Relaxed crystal structures

K3CoF6 (P21/c), relaxed in r2SCAN+U:
{"group": "P2_1/n", "cell": {"a": 6.052, "b": 6.258, "c": 8.572, "beta": 89.35}, "sites": [["Co", "2a", 0, 0, 0], ["K", "2d", 0, 0, 0.5], ["K", "4e", 0.5161, 0.9474, 0.2508], ["F", "4e", 0.0919, 0.0333, 0.2101], ["F", "4e", 0.742, 0.1711, 0.0384], ["F", "4e", 0.1668, 0.2566, 0.9433]]}

KCoF4 (Pnma), relaxed in r2SCAN+U:
{"group": "Pnma", "cell": {"a": 11.8, "b": 7.625, "c": 7.811}, "sites": [["Co", "8d", 0.2528, -0.0011, 0.1263], ["K", "4c", 0.4853, 0.25, 0.3765], ["K", "4c", 0.4666, 0.25, 0.8754], ["F", "8d", 0.4046, 0.045, 0.1368], ["F", "8d", 0.1013, 0.9514, 0.1146], ["F", "8d", 0.244, 0.9614, 0.3762], ["F", "4c", 0.2177, 0.25, 0.16], ["F", "4c", 0.2092, 0.25, 0.5926]]}

K3CoF6 (P-1), relaxed in r2SCAN+U:
{"group": "P-1", "cell": {"a": 8.522, "b": 10.301, "c": 10.338, "alpha": 80.8, "beta": 65.98, "gamma": 66.1}, "sites": [["K", "1a", 0, 0, 0], ["K", "2i", 0.0041, 0.6631, 0.8877], ["K", "2i", 0.1, 0.8878, 0.3268], ["K", "2i", 0.2305, 0.1731, 0.3433], ["K", "2i", 0.2508, 0.4939, 0.5009], ["K", "2i", 0.3456, 0.1052, 0.6817], ["K", "2i", 0.4249, 0.3457, 0.8232], ["K", "2i", 0.4415, 0.687, 0.8911], ["Co", "1d", 0.5, 0, 0], ["Co", "2i", 0.0923, 0.6025, 0.2079], ["Co", "2i", 0.3068, 0.7907, 0.6021], ["F", "2i", 0.0593, 0.3049, 0.6188], ["F", "2i", 0.0824, 0.7735, 0.1201], ["F", "2i", 0.1033, 0.4313, 0.295], ["F", "2i", 0.1146, 0.3819, 0.822], ["F", "2i", 0.1151, 0.7763, 0.5723], ["F", "2i", 0.1384, 0.8753, 0.7738], ["F", "2i", 0.2428, 0.5137, 0.0331], ["F", "2i", 0.2624, 0.9682, 0.5175], ["F", "2i", 0.3005, 0.5879, 0.2336], ["F", "2i", 0.3271, 0.9822, 0.9469], ["F", "2i", 0.3495, 0.1865, 0.0585], ["F", "2i", 0.3508, 0.6147, 0.6897], ["F", "2i", 0.3988, 0.9368, 0.182], ["F", "2i", 0.4734, 0.7068, 0.4307], ["F", "2i", 0.4968, 0.8085, 0.6326]]}

K3CoF6 (P21/c), relaxed in r2SCAN:
{"group": "P2_1/n", "cell": {"a": 5.989, "b": 6.087, "c": 8.522, "beta": 89.4}, "sites": [["Co", "2a", 0, 0, 0], ["K", "2d", 0, 0, 0.5], ["K", "4e", 0.5105, 0.9571, 0.2513], ["F", "4e", 0.0731, 0.022, 0.2092], ["F", "4e", 0.7513, 0.1728, 0.0359], ["F", "4e", 0.1669, 0.249, 0.9572]]}

K3CoF6 (C2/c), relaxed in r2SCAN+U:
{"group": "C2/c", "cell": {"a": 20.194, "b": 6.169, "c": 10.086, "beta": 100.83}, "sites": [["K", "8f", 0.0499, 0.2493, 0.9329], ["K", "8f", 0.1498, 0.1955, 0.6452], ["K", "8f", 0.1663, 0.2984, 0.3036], ["Co", "4c", 0.25, 0.25, 0], ["Co", "4e", 0, 0.279, 0.25], ["F", "8f", 0.0545, 0.0581, 0.1838], ["F", "8f", 0.0546, 0.2795, 0.4215], ["F", "8f", 0.0567, 0.491, 0.6962], ["F", "8f", 0.1727, 0.0723, 0.9243], ["F", "8f", 0.187, 0.4588, 0.0336], ["F", "8f", 0.2497, 0.1155, 0.1751]]}

K3CoF6 (P21/c), relaxed in r2SCAN+U:
{"group": "P2_1/c", "cell": {"a": 10.37, "b": 6.195, "c": 10.104, "beta": 107.49}, "sites": [["Co", "2a", 0, 0, 0], ["Co", "2d", 0.5, 0, 0.5], ["K", "4e", 0.1005, -0.0182, 0.3651], ["K", "4e", 0.3028, 0.0509, 0.7576], ["K", "4e", 0.3303, 0.9485, 0.1149], ["F", "4e", 0.1175, 0.1903, 0.1345], ["F", "4e", 0.1116, 0.0094, 0.8851], ["F", "4e", 0.1013, 0.7475, 0.0982], ["F", "4e", 0.3534, 0.1794, 0.506], ["F", "4e", 0.3633, 0.7971, 0.4018], ["F", "4e", 0.4979, 0.1366, 0.3251]]}
